Relaxed structures from a DFT study of these cases:
- tetrakis(dimethylamido)hafnium adsorbed on a full inhibitor layer of 3-hexyne (bound by hexyne + H* → C6H11*; 2.8 per nm²) on Cu2O(100) with 5.6 bridging OH per nm² (a model of copper's native oxide)
- the reaction O-H* + Hf(NMe2)4 → O-Hf(NMe2)3* + HNMe2 (Hf(NMe2)4 = tetrakis(dimethylamido)hafnium) at a full inhibitor layer of 3-hexyne (bound by hexyne + H* → C6H11*; 2.8 per nm²) on Cu2O(100) with 5.6 bridging OH per nm² (a model of copper's native oxide)
- the reaction Hf(NMe2)4 → Hf(NMe2)3* + NMe2* (Hf(NMe2)4 = tetrakis(dimethylamido)hafnium) at a full inhibitor layer of 3-hexyne (bound by hexyne + H* → C6H11*; 2.8 per nm²) on Cu2O(100) with 5.6 bridging OH per nm² (a model of copper's native oxide)
- the reaction O-[C6H11]* + Hf(NMe2)4 → O-Hf(NMe2)3* + [C6H11]NMe2 (Hf(NMe2)4 = tetrakis(dimethylamido)hafnium) at a full inhibitor layer of 3-hexyne (bound by hexyne + H* → C6H11*; 2.8 per nm²) on Cu2O(100) with 5.6 bridging OH per nm² (a model of copper's native oxide)
- tetrakis(dimethylamido)hafnium adsorbed on a full inhibitor layer of 3-hexyne (bound by hexyne + H* → C6H11*; 2.8 per nm²), less one molecule per cell, on Cu2O(100) with 5.6 bridging OH per nm² (a model of copper's native oxide)
- the reaction O-H* + Hf(NMe2)4 → O-Hf(NMe2)3* + HNMe2 (Hf(NMe2)4 = tetrakis(dimethylamido)hafnium) at a full inhibitor layer of 3-hexyne (bound by hexyne + H* → C6H11*; 2.8 per nm²), less one molecule per cell, on Cu2O(100) with 5.6 bridging OH per nm² (a model of copper's native oxide)
- the reaction Hf(NMe2)4 → Hf(NMe2)3* + NMe2* (Hf(NMe2)4 = tetrakis(dimethylamido)hafnium) at a full inhibitor layer of 3-hexyne (bound by hexyne + H* → C6H11*; 2.8 per nm²), less one molecule per cell, on Cu2O(100) with 5.6 bridging OH per nm² (a model of copper's native oxide)
- the reaction O-[C6H11]* + Hf(NMe2)4 → O-Hf(NMe2)3* + [C6H11]NMe2 (Hf(NMe2)4 = tetrakis(dimethylamido)hafnium) at a full inhibitor layer of 3-hexyne (bound by hexyne + H* → C6H11*; 2.8 per nm²), less one molecule per cell, on Cu2O(100) with 5.6 bridging OH per nm² (a model of copper's native oxide)

They can include metastable forms and reference structures, such as a clean host or a free molecule. Learned potentials proposed many of the starting structures, and made any amorphous part.

A slab (C32Cu64H80HfN4O40), relaxed in r2SCAN+rVV10 with the first 56 atoms held:
221
Lattice="11.9648 0 0 0 11.9648 0 0 0 32.5" pbc="T T F"
H 2.984 0.804 6.008
H 8.967 0.816 6.012
H 5.975 3.802 6.002
H 11.955 3.81 6.005
H 2.991 6.791 6.003
H 8.97 6.787 6
H 5.982 9.79 6.003
H 11.963 9.783 6.015
O 5.976 2.989 6.521
O 11.957 2.994 6.521
O 2.989 5.976 6.522
O 8.971 5.975 6.521
O 5.98 8.975 6.521
O 11.962 8.967 6.53
O 2.984 11.954 6.526
O 8.966 11.963 6.525
Cu 1.565 0.014 7.71
Cu 4.402 0.014 7.711
Cu 7.549 0.019 7.711
Cu 10.384 0.017 7.71
Cu 1.411 3.013 7.706
Cu 4.558 3.011 7.706
Cu 7.394 3.013 7.707
Cu 10.54 3.014 7.707
Cu 1.57 6.001 7.707
Cu 4.406 5.999 7.708
Cu 7.552 5.999 7.706
Cu 10.388 6.001 7.708
Cu 1.416 8.988 7.714
Cu 4.563 8.997 7.707
Cu 7.397 8.995 7.708
Cu 10.542 8.988 7.713
O 5.975 0.001 8.656
O 2.984 2.989 8.651
O 8.967 2.991 8.653
O 5.98 5.982 8.652
O 11.962 5.983 8.652
O 2.992 8.972 8.655
O 8.968 8.971 8.656
O 11.957 11.963 8.655
Cu 2.983 1.487 9.713
Cu 5.978 1.505 9.71
Cu 8.969 1.488 9.714
Cu 11.959 1.503 9.708
Cu 2.985 4.491 9.708
Cu 5.98 4.481 9.716
Cu 8.97 4.493 9.71
Cu 11.96 4.482 9.714
Cu 2.989 7.469 9.715
Cu 5.978 7.486 9.708
Cu 8.969 7.469 9.718
Cu 11.961 7.485 9.71
Cu 2.986 10.476 9.71
Cu 5.977 10.463 9.717
Cu 8.969 10.476 9.71
Cu 11.958 10.46 9.715
O 0.034 2.989 10.79
O 6.002 2.991 10.777
O 2.889 5.984 10.801
O 9.149 5.973 10.782
O 0.153 8.973 10.78
O 5.823 8.971 10.776
O 2.765 11.959 10.817
O 9.123 11.96 10.777
Cu 4.464 5.993 11.749
Cu 7.426 8.918 11.679
Cu 10.55 8.915 11.714
Cu 7.52 11.947 11.675
Cu 4.495 2.921 11.831
Cu 1.553 3.003 11.818
Cu 7.546 2.993 11.791
Cu 7.603 5.947 11.771
Cu 4.346 11.96 11.75
Cu 10.527 2.963 11.884
Cu 10.591 5.758 11.928
Cu 4.35 9.04 11.902
Cu 10.532 0.148 11.965
Cu 1.341 0.17 12.011
Cu 1.493 5.783 11.999
Cu 1.509 9.023 12.016
O 5.953 0.02 12.634
O 8.985 8.821 12.645
O 6.03 5.971 12.714
O 9.013 2.943 12.916
O 3.018 2.979 12.921
O 0.044 5.6 13.118
O 2.953 9.097 13.14
O 11.886 0.323 13.218
Cu 6.171 1.568 13.599
Cu 11.71 7.409 13.582
Cu 6.124 10.408 13.59
Cu 8.852 10.396 13.581
Cu 6.103 4.407 13.677
Cu 3.408 4.589 13.741
Cu 9.058 7.288 13.682
Cu 6.13 7.522 13.687
Cu 8.873 1.326 13.778
Cu 11.62 10.562 13.836
Cu 9.108 4.499 13.886
Cu 3.426 7.509 13.937
Cu 2.401 1.612 13.988
Cu 3.673 10.479 14.188
Cu 11.771 1.791 14.45
Cu 11.761 4.249 14.431
O 11.36 8.919 14.694
O 6.152 2.948 14.825
O 6.317 8.993 14.783
O 8.536 11.768 14.784
O 3.799 5.988 14.928
H 4.42 0.769 14.961
O 9.139 5.973 15.024
H 1.45 6.156 15.193
O 1.92 0.411 15.328
H 6.982 3.027 15.312
H 2.228 3.751 15.474
H 1.767 8.42 15.547
H 5.621 9.013 15.452
H 9.147 11.66 15.52
C 4.23 11.817 15.537
H 11.729 6.305 15.715
H 8.13 8.114 15.719
O 11.686 3.064 15.873
C 2.863 11.666 15.873
C 0.801 6.526 15.986
C 11.719 8.807 16.014
H 4.694 3.9 16.15
C 8.292 6.054 16.099
H 6.272 11.381 16.085
H 10.802 11.882 16.107
H 10.093 2.11 16.211
H 8.243 4.015 16.201
C 1.004 8.027 16.234
C 3.875 5.837 16.28
H 7.958 1.42 16.38
C 2.593 3.674 16.504
C 8.216 7.463 16.595
C 5.305 11.556 16.571
H 2.681 2.61 16.732
C 3.906 4.406 16.716
C 7.828 4.921 16.652
H 3.896 7.88 16.659
H 10.008 9.771 16.655
H 1.373 10.476 16.727
H 5.765 1.669 16.94
H 1.015 5.95 16.881
H 2.991 9.802 16.91
H 9.215 7.672 16.993
C 10.937 9.309 16.979
C 2.41 10.724 16.953
C 10.757 0.413 17.087
N 9.938 1.631 17.106
H 1.804 4.11 17.12
C 3.928 6.889 17.111
H 5.08 10.65 17.147
H 6.157 7.657 17.222
H 1.385 8.19 17.239
H 11.812 0.631 17.318
C 8.499 1.441 17.328
C 5.413 0.803 17.502
H 10.064 5.194 17.492
H 6.36 3.792 17.635
C 7.156 7.883 17.594
H 6.111 5.503 17.739
H 10.967 6.686 17.701
H 7.223 8.963 17.747
H 8.308 0.491 17.826
H 4.191 4.354 17.766
C 6.882 4.739 17.796
H 10.385 11.685 17.835
H 4.439 1.07 17.91
H 8.114 2.24 17.958
Hf 11.536 3.056 18.093
C 10.683 5.755 18.203
H 6.091 0.625 18.34
H 2.07 0.359 18.363
C 2.49 11.317 18.355
C 11.234 9.343 18.451
N 11.825 4.983 18.621
C 4.017 6.821 18.612
H 7.271 7.406 18.568
H 11.914 8.534 18.727
H 11.769 10.269 18.704
H 3.513 11.359 18.725
H 2.657 3.592 18.937
H 5.032 6.566 18.942
H 4.288 8.944 18.947
H 3.378 6.019 18.993
H 1.191 6.565 19.016
H 2.608 8.424 19.046
H 10.035 6.017 19.054
H 9.273 10.062 19.067
H 1.919 10.703 19.052
N 1.087 2.203 19.209
C 7.474 4.701 19.204
H 9.462 8.318 19.188
H 8.281 3.969 19.274
C 3.634 8.134 19.282
C 9.982 9.267 19.321
H 9.609 0.776 19.458
H 3.182 1.993 19.474
C 0.693 5.727 19.527
H 7.893 5.666 19.495
C 2.384 2.747 19.561
N 10.202 2.798 19.716
H 11.883 0.566 19.895
H 6.699 4.442 19.931
H 1.459 5.098 19.975
C 0.716 1.233 20.231
C 9.502 1.607 20.152
H 8.423 1.786 20.3
H 0.1 6.167 20.345
H 3.721 8.064 20.368
H 10.233 9.373 20.378
H 1.572 0.599 20.493
H 2.391 3.092 20.607
H 10.567 4.686 20.598
C 10.238 3.688 20.867
H 9.891 1.253 21.119
H 0.377 1.721 21.154
H 9.24 3.777 21.323
H 10.907 3.314 21.66

A slab (C30Cu64H73HfN3O40), relaxed in r2SCAN+rVV10 with the first 56 atoms held:
211
Lattice="11.9648 0 0 0 11.9648 0 0 0 32.5" pbc="T T F"
H 2.984 0.804 6.008
H 8.967 0.816 6.012
H 5.975 3.802 6.002
H 11.955 3.81 6.005
H 2.991 6.791 6.003
H 8.97 6.787 6
H 5.982 9.79 6.003
H 11.963 9.783 6.015
O 5.976 2.989 6.521
O 11.957 2.994 6.521
O 2.989 5.976 6.522
O 8.971 5.975 6.521
O 5.98 8.975 6.521
O 11.962 8.967 6.53
O 2.984 11.954 6.526
O 8.966 11.963 6.525
Cu 1.565 0.014 7.71
Cu 4.402 0.014 7.711
Cu 7.549 0.019 7.711
Cu 10.384 0.017 7.71
Cu 1.411 3.013 7.706
Cu 4.558 3.011 7.706
Cu 7.394 3.013 7.707
Cu 10.54 3.014 7.707
Cu 1.57 6.001 7.707
Cu 4.406 5.999 7.708
Cu 7.552 5.999 7.706
Cu 10.388 6.001 7.708
Cu 1.416 8.988 7.714
Cu 4.563 8.997 7.707
Cu 7.397 8.995 7.708
Cu 10.542 8.988 7.713
O 5.975 0.001 8.656
O 2.984 2.989 8.651
O 8.967 2.991 8.653
O 5.98 5.982 8.652
O 11.962 5.983 8.652
O 2.992 8.972 8.655
O 8.968 8.971 8.656
O 11.957 11.963 8.655
Cu 2.983 1.487 9.713
Cu 5.978 1.505 9.71
Cu 8.969 1.488 9.714
Cu 11.959 1.503 9.708
Cu 2.985 4.491 9.708
Cu 5.98 4.481 9.716
Cu 8.97 4.493 9.71
Cu 11.96 4.482 9.714
Cu 2.989 7.469 9.715
Cu 5.978 7.486 9.708
Cu 8.969 7.469 9.718
Cu 11.961 7.485 9.71
Cu 2.986 10.476 9.71
Cu 5.977 10.463 9.717
Cu 8.969 10.476 9.71
Cu 11.958 10.46 9.715
O 0.013 2.988 10.791
O 6.004 2.991 10.777
O 2.919 5.985 10.8
O 9.134 5.974 10.785
O 0.153 8.972 10.784
O 5.805 8.971 10.778
O 2.808 11.958 10.815
O 9.093 11.96 10.775
Cu 7.503 0.004 11.698
Cu 7.404 8.903 11.686
Cu 10.539 8.894 11.707
Cu 4.371 0.013 11.776
Cu 4.506 2.934 11.838
Cu 1.542 3.009 11.803
Cu 7.537 3.021 11.803
Cu 7.599 5.945 11.793
Cu 4.478 5.976 11.77
Cu 10.531 0.149 11.924
Cu 10.51 2.989 11.896
Cu 10.585 5.772 11.922
Cu 4.346 9.026 11.925
Cu 1.378 0.161 11.99
Cu 1.517 5.784 11.981
Cu 1.515 9.014 12.023
O 8.969 8.777 12.639
O 5.959 0.069 12.691
O 6.032 5.937 12.749
O 3.012 2.998 12.9
O 8.997 3.028 12.933
O 0.063 5.588 13.084
O 11.904 0.299 13.16
O 2.951 9.062 13.168
Cu 11.743 7.371 13.59
Cu 6.113 10.427 13.597
Cu 8.871 10.368 13.554
Cu 8.895 1.376 13.734
Cu 6.212 1.609 13.668
Cu 9.056 7.285 13.734
Cu 6.114 7.501 13.696
Cu 11.64 10.534 13.743
Cu 6.15 4.402 13.753
Cu 3.418 4.57 13.771
Cu 9.068 4.569 13.937
Cu 2.409 1.644 13.983
Cu 3.411 7.471 13.974
Cu 3.643 10.47 14.206
Cu 11.703 4.202 14.313
Cu 11.687 1.704 14.409
O 11.397 8.904 14.626
O 8.681 11.785 14.724
O 6.286 8.989 14.766
H 4.442 0.756 14.95
O 6.237 2.969 14.924
O 3.796 5.948 14.975
O 9.169 6.01 15.116
O 1.932 0.48 15.345
H 1.407 6.232 15.308
H 7.084 3.022 15.386
H 5.6 9.011 15.446
H 9.388 11.736 15.379
H 2.179 3.705 15.543
C 4.226 11.818 15.541
H 8.061 8.116 15.734
H 1.74 8.461 15.74
O 11.517 3.019 15.753
H 11.665 6.353 15.755
C 2.859 11.717 15.891
C 11.677 8.922 15.972
H 6.26 11.304 16.049
C 0.719 6.59 16.074
H 9.487 1.568 16.232
H 4.632 3.842 16.236
C 8.352 6.096 16.222
C 3.821 5.799 16.33
C 0.896 8.094 16.341
H 10.05 10.14 16.33
H 8.379 4.055 16.392
C 2.516 3.662 16.585
C 8.189 7.523 16.645
C 5.312 11.518 16.555
H 3.76 7.843 16.709
H 1.351 10.56 16.75
C 3.848 4.373 16.79
C 7.958 4.964 16.829
C 10.908 9.652 16.793
H 5.833 1.617 16.905
H 2.565 2.61 16.869
H 0.915 6.022 16.981
H 9.164 7.837 17.038
H 2.965 9.876 16.969
C 2.387 10.801 16.984
H 7.978 1.78 17.127
H 5.063 10.621 17.136
C 9.006 1.397 17.198
H 1.741 4.164 17.176
C 3.801 6.851 17.159
H 6.109 7.574 17.249
H 8.919 0.312 17.37
H 10.53 6.189 17.384
H 1.163 8.257 17.384
C 5.515 0.75 17.487
C 7.081 7.917 17.606
H 7.051 9.007 17.678
Hf 11.409 3.111 17.77
H 4.123 4.336 17.846
H 6.641 3.764 17.945
H 6.201 5.445 17.938
H 4.589 1.029 17.991
C 7.057 4.775 18.016
H 6.272 0.543 18.248
N 9.754 2.053 18.242
C 11.121 9.95 18.241
H 11.444 10.997 18.328
H 2.017 0.458 18.362
C 10.779 6.164 18.439
C 2.451 11.422 18.376
H 11.532 6.944 18.637
H 7.226 7.53 18.615
H 11.94 9.351 18.647
C 3.764 6.772 18.662
H 9.029 10.326 18.694
N 11.251 4.859 18.844
H 3.47 11.47 18.757
H 2.906 6.169 18.99
H 9.876 6.442 18.996
H 2.752 8.655 19.029
H 4.51 8.781 19.002
H 2.135 3.784 19.148
H 4.651 6.255 19.051
H 9.574 8.713 19.146
C 9.872 9.762 19.101
H 1.87 10.818 19.073
N 0.709 2.215 19.151
C 3.675 8.146 19.313
H 8.662 4.419 19.437
C 7.701 4.929 19.398
C 9.122 1.868 19.53
H 2.809 2.185 19.514
H 8.075 2.198 19.513
C 1.928 2.835 19.643
H 7.876 5.977 19.643
H 11.433 0.608 19.723
H 9.124 0.806 19.821
C 0.29 1.207 20.11
H 10.046 10.11 20.122
H 7.053 4.514 20.175
H 9.64 2.429 20.309
C 11.442 4.876 20.287
H 1.112 0.528 20.37
H 3.696 8.074 20.401
H 0.258 5.598 20.576
H 1.849 3.05 20.719
H 11.727 3.898 20.669
H 10.518 5.186 20.798
H 11.923 1.667 21.058

A slab (C24Cu64H56O40), relaxed in r2SCAN+rVV10 with the first 56 atoms held:
184
Lattice="11.9648 0 0 0 11.9648 0 0 0 27.5" pbc="T T F"
H 2.984 0.804 6.008
H 8.967 0.816 6.012
H 5.975 3.802 6.002
H 11.955 3.81 6.005
H 2.991 6.791 6.003
H 8.97 6.787 6
H 5.982 9.79 6.003
H 11.963 9.783 6.015
O 5.976 2.989 6.521
O 11.957 2.994 6.521
O 2.989 5.976 6.522
O 8.971 5.975 6.521
O 5.98 8.975 6.521
O 11.962 8.967 6.53
O 2.984 11.954 6.526
O 8.966 11.963 6.525
Cu 1.565 0.014 7.71
Cu 4.402 0.014 7.711
Cu 7.549 0.019 7.711
Cu 10.384 0.017 7.71
Cu 1.411 3.013 7.706
Cu 4.558 3.011 7.706
Cu 7.394 3.013 7.707
Cu 10.54 3.014 7.707
Cu 1.57 6.001 7.706
Cu 4.406 5.999 7.708
Cu 7.552 5.999 7.706
Cu 10.388 6.001 7.708
Cu 1.416 8.988 7.714
Cu 4.563 8.997 7.706
Cu 7.397 8.995 7.708
Cu 10.542 8.988 7.713
O 5.975 0.001 8.656
O 2.984 2.989 8.651
O 8.967 2.991 8.653
O 5.98 5.982 8.652
O 11.962 5.983 8.652
O 2.992 8.972 8.655
O 8.968 8.971 8.656
O 11.957 11.963 8.655
Cu 2.983 1.487 9.713
Cu 5.978 1.505 9.71
Cu 8.969 1.488 9.714
Cu 11.959 1.503 9.708
Cu 2.985 4.491 9.708
Cu 5.98 4.481 9.716
Cu 8.97 4.493 9.71
Cu 11.96 4.482 9.714
Cu 2.989 7.469 9.715
Cu 5.978 7.486 9.708
Cu 8.969 7.469 9.718
Cu 11.961 7.485 9.71
Cu 2.986 10.476 9.71
Cu 5.977 10.463 9.717
Cu 8.969 10.476 9.71
Cu 11.958 10.46 9.715
O 2.967 0.001 10.808
O 0.086 2.991 10.772
O 5.925 2.991 10.779
O 2.906 5.982 10.783
O 9.031 5.979 10.792
O 0.026 8.966 10.805
O 5.972 8.967 10.801
O 8.95 11.957 10.779
Cu 10.53 2.937 11.783
Cu 7.464 2.957 11.778
Cu 7.501 5.944 11.814
Cu 4.412 5.989 11.817
Cu 7.436 11.929 11.819
Cu 10.442 11.891 11.84
Cu 4.48 11.958 11.844
Cu 1.471 0.002 11.873
Cu 4.477 2.948 11.905
Cu 1.548 3.017 11.878
Cu 1.471 5.959 11.925
Cu 10.496 5.957 11.908
Cu 7.493 8.917 11.857
Cu 10.527 8.894 11.929
Cu 4.475 9.046 11.892
Cu 1.483 9.07 11.938
O 9.001 2.903 12.777
O 5.947 5.936 12.802
O 8.991 8.828 12.947
O 11.927 11.869 12.911
O 5.966 11.958 12.915
O 3.007 3.014 12.997
O 0.002 5.932 13.016
O 2.99 9.201 12.99
Cu 9.021 4.511 13.672
Cu 8.882 1.353 13.762
Cu 11.665 1.482 13.839
Cu 6.187 1.603 13.795
Cu 6.014 4.379 13.771
Cu 6.042 7.481 13.779
Cu 2.969 7.574 13.84
Cu 6.08 10.324 13.796
Cu 11.765 4.32 13.893
Cu 3.083 4.627 13.873
Cu 8.776 7.299 13.95
Cu 0.118 7.557 13.892
Cu 11.954 10.322 13.897
Cu 8.84 10.419 13.85
Cu 2.335 1.671 14.049
Cu 3.539 10.493 14.239
O 8.584 11.908 14.918
H 4.289 0.721 14.98
O 11.482 2.89 15.044
O 6.129 3.005 15
O 8.842 5.791 15.024
O 3.046 6.111 14.993
O 6.219 8.876 14.97
O 0.205 8.95 15.138
O 1.801 0.57 15.444
H 6.964 3.16 15.479
H 5.469 8.834 15.58
C 4.061 11.812 15.613
H 0.22 2.807 15.701
H 9.178 11.909 15.677
H 0.633 6.224 15.875
H 9.377 3.55 16.011
H 6.131 11.437 16.008
C 2.706 11.813 16.026
H 2.169 3.852 16.144
H 10.835 6.218 16.114
H 10.819 10.859 16.089
H 4.651 4.391 16.191
C 8.285 5.312 16.174
C 3.572 6.215 16.246
H 6.584 6.568 16.152
H 3.325 8.281 16.289
C 11.547 8.943 16.354
C 8.621 4.076 16.597
C 11.797 6.385 16.603
H 8.594 8.038 16.579
C 5.195 11.507 16.575
C 3.704 7.417 16.841
C 10.844 10.008 16.774
C 3.938 4.896 16.855
C 7.363 6.262 16.862
H 1.536 10.262 16.865
C 2.733 3.978 17.076
H 5.066 10.53 17.054
H 5.47 1.606 17.155
C 11.888 7.773 17.23
C 2.226 11.032 17.218
H 3.062 2.987 17.396
H 11.914 5.619 17.374
C 8.087 7.5 17.385
H 8.276 10.886 17.416
C 5.346 0.633 17.636
H 7.886 2.362 17.619
H 0.955 7.925 17.571
H 6.863 5.747 17.684
H 3.067 10.529 17.698
H 9.423 0.229 17.769
H 0.59 0.378 17.756
H 2.054 4.386 17.827
H 4.447 5.058 17.806
H 7.382 8.194 17.848
C 8.189 3.39 17.856
H 8.835 7.214 18.128
H 11.261 7.819 18.121
C 10.215 10.2 18.123
C 9.07 11.208 18.095
C 4.24 7.666 18.22
H 4.794 8.613 18.222
C 1.49 11.931 18.213
H 6.216 0.451 18.271
H 4.463 0.684 18.278
H 7.306 3.868 18.29
H 2.116 0.799 18.54
H 10.205 2.868 18.469
H 4.974 6.902 18.489
H 9.838 9.25 18.508
H 10.963 10.542 18.85
C 9.313 3.336 18.894
H 2.456 8.537 19.119
H 8.635 11.341 19.088
H 1.199 11.36 19.096
H 9.591 4.342 19.213
H 2.604 6.797 19.35
C 3.168 7.732 19.312
H 9.017 2.762 19.775
H 3.613 7.905 20.294

A slab (C32Cu64H80HfN4O40), relaxed in r2SCAN+rVV10 with the first 56 atoms held:
221
Lattice="11.9648 0 0 0 11.9648 0 0 0 32.5" pbc="T T F"
H 2.984 0.804 6.008
H 8.967 0.816 6.012
H 5.975 3.802 6.002
H 11.955 3.81 6.005
H 2.991 6.791 6.003
H 8.97 6.787 6
H 5.982 9.79 6.003
H 11.963 9.783 6.015
O 5.976 2.989 6.521
O 11.957 2.994 6.521
O 2.989 5.976 6.522
O 8.971 5.975 6.521
O 5.98 8.975 6.521
O 11.962 8.967 6.53
O 2.984 11.954 6.526
O 8.966 11.963 6.525
Cu 1.565 0.014 7.71
Cu 4.402 0.014 7.711
Cu 7.549 0.019 7.711
Cu 10.384 0.017 7.71
Cu 1.411 3.013 7.706
Cu 4.558 3.011 7.706
Cu 7.394 3.013 7.707
Cu 10.54 3.014 7.707
Cu 1.57 6.001 7.707
Cu 4.406 5.999 7.708
Cu 7.552 5.999 7.706
Cu 10.388 6.001 7.708
Cu 1.416 8.988 7.714
Cu 4.563 8.997 7.707
Cu 7.397 8.995 7.708
Cu 10.542 8.988 7.713
O 5.975 0.001 8.656
O 2.984 2.989 8.651
O 8.967 2.991 8.653
O 5.98 5.982 8.652
O 11.962 5.983 8.652
O 2.992 8.972 8.655
O 8.968 8.971 8.656
O 11.957 11.963 8.655
Cu 2.983 1.487 9.713
Cu 5.978 1.505 9.71
Cu 8.969 1.488 9.714
Cu 11.959 1.503 9.708
Cu 2.985 4.491 9.708
Cu 5.98 4.481 9.716
Cu 8.97 4.493 9.71
Cu 11.96 4.482 9.714
Cu 2.989 7.469 9.715
Cu 5.978 7.486 9.708
Cu 8.969 7.469 9.718
Cu 11.961 7.485 9.71
Cu 2.986 10.476 9.71
Cu 5.977 10.463 9.717
Cu 8.969 10.476 9.71
Cu 11.958 10.46 9.715
O 6.012 2.996 10.782
O 11.93 2.991 10.764
O 2.825 5.981 10.79
O 9.12 5.976 10.8
O 0.012 8.959 10.808
O 5.901 8.968 10.784
O 2.905 11.963 10.801
O 9.084 11.963 10.778
Cu 7.475 0.073 11.669
Cu 4.434 0.106 11.801
Cu 7.53 2.925 11.844
Cu 4.506 2.966 11.847
Cu 4.381 5.944 11.759
Cu 7.558 5.939 11.773
Cu 7.475 8.999 11.757
Cu 10.451 2.847 11.862
Cu 1.408 3.031 11.914
Cu 10.45 8.945 11.855
Cu 4.393 9.03 11.866
Cu 1.447 11.868 11.911
Cu 10.576 11.857 11.857
Cu 1.426 5.909 11.993
Cu 10.546 5.915 11.985
Cu 1.444 9.029 11.977
O 5.99 0.243 12.741
O 5.958 5.88 12.688
O 2.982 3.029 12.872
O 8.925 9.03 12.892
O 8.985 2.886 12.96
O 2.95 9.137 13.036
O 0.018 11.776 13.047
O 0.016 5.786 13.165
Cu 0.018 1.672 13.502
Cu 6.125 10.548 13.545
Cu 6.033 7.496 13.551
Cu 8.819 10.753 13.627
Cu 11.565 3.992 13.742
Cu 6.078 4.388 13.749
Cu 6.318 1.717 13.81
Cu 8.95 4.544 13.799
Cu 3.158 4.609 13.796
Cu 2.53 1.617 13.943
Cu 11.6 7.431 13.905
Cu 3.093 7.546 13.933
Cu 8.798 7.455 13.867
Cu 11.532 10.246 13.932
Cu 3.684 10.403 14.215
O 8.559 0.446 14.438
Cu 9.83 2.184 14.522
O 6.236 9.012 14.586
H 4.622 0.602 15.021
O 3.159 6.029 14.989
O 8.78 5.963 14.999
O 11.069 8.822 15.028
O 6.236 3.089 15.053
O 2.092 0.402 15.24
H 8.299 0.249 15.345
H 5.575 9.023 15.292
H 7.03 3.329 15.565
C 4.34 11.681 15.61
H 1.941 3.76 15.751
H 11.615 6.076 15.787
H 6.438 6.958 15.773
C 2.954 11.627 15.875
H 0.496 1.837 16.042
H 11.633 0.276 16.13
H 4.482 4.046 16.122
H 8.382 8.521 16.081
H 6.296 10.953 16.139
C 8.109 5.728 16.169
H 1.272 7.908 16.206
N 10.396 2.019 16.303
C 3.559 5.934 16.294
C 11.372 8.892 16.37
C 11.638 1.304 16.519
H 3.619 7.989 16.51
H 9.142 3.965 16.564
C 7.156 6.792 16.586
H 10.045 10.446 16.585
C 5.387 11.309 16.639
C 2.445 3.685 16.724
H 1.336 10.55 16.696
C 3.725 4.521 16.76
C 11.775 6.44 16.809
C 0.374 7.861 16.839
H 6.11 1.37 16.879
H 8.374 1.826 16.878
H 2.677 2.629 16.885
C 8.344 4.623 16.899
C 7.866 8.092 16.944
H 9.299 0.307 17.003
C 3.777 7.038 17.024
C 2.36 10.797 16.984
C 9.354 1.402 17.105
C 10.759 9.819 17.116
H 2.908 9.859 17.092
H 0.498 5.748 17.292
H 10.813 6.372 17.321
H 7.16 8.842 17.309
H 5.041 10.477 17.264
H 6.576 6.434 17.435
C 5.76 0.548 17.509
H 10.941 3.303 17.515
H 1.719 3.991 17.477
H 11.85 1.245 17.599
H 8.614 7.915 17.717
H 4.13 4.513 17.773
H 0.697 8.096 17.853
H 4.902 0.923 18.069
H 6.583 4.42 18.12
H 6.551 0.295 18.221
H 1.916 0.568 18.237
H 9.554 1.601 18.169
C 7.671 4.321 18.215
C 2.356 11.537 18.327
O 11.261 3.686 18.365
H 7.849 3.273 18.468
C 4.178 7.109 18.465
H 4.979 7.852 18.578
C 10.963 10.124 18.564
H 11.336 11.154 18.652
H 3.365 11.644 18.725
H 4.611 6.159 18.792
H 11.741 9.484 18.989
H 8.885 10.608 18.983
H 2.598 8.447 19.138
H 1.769 10.979 19.059
H 7.932 6.238 19.225
C 8.156 5.182 19.384
H 2.232 6.734 19.356
C 3.03 7.48 19.407
C 9.693 10.007 19.409
H 3.312 2.609 19.503
H 9.238 5.087 19.493
H 10.943 6.699 19.471
H 9.347 8.975 19.462
H 2.565 4.209 19.636
H 10.685 0.958 20.159
C 2.751 3.276 20.18
Hf 11.703 3.641 20.233
H 7.691 4.873 20.323
H 0.224 7.546 20.404
H 3.374 7.545 20.442
H 9.87 10.357 20.429
C 11.375 6.807 20.467
H 8.982 1.168 20.596
N 1.511 2.685 20.633
H 2.31 0.741 20.894
C 10.014 1.297 20.959
H 3.416 3.519 21.024
N 11.853 5.537 20.964
H 10.604 7.236 21.126
N 10.301 2.665 21.331
C 1.749 1.513 21.443
H 10.153 0.606 21.805
H 0.806 1.072 21.773
H 8.377 3.077 22.105
C 0.548 5.689 22.248
H 1.418 6.36 22.18
H 2.338 1.754 22.343
C 9.439 3.135 22.39
H 9.665 4.176 22.63
H 0.904 4.723 22.621
H 11.834 6.11 23.005
H 9.56 2.538 23.306
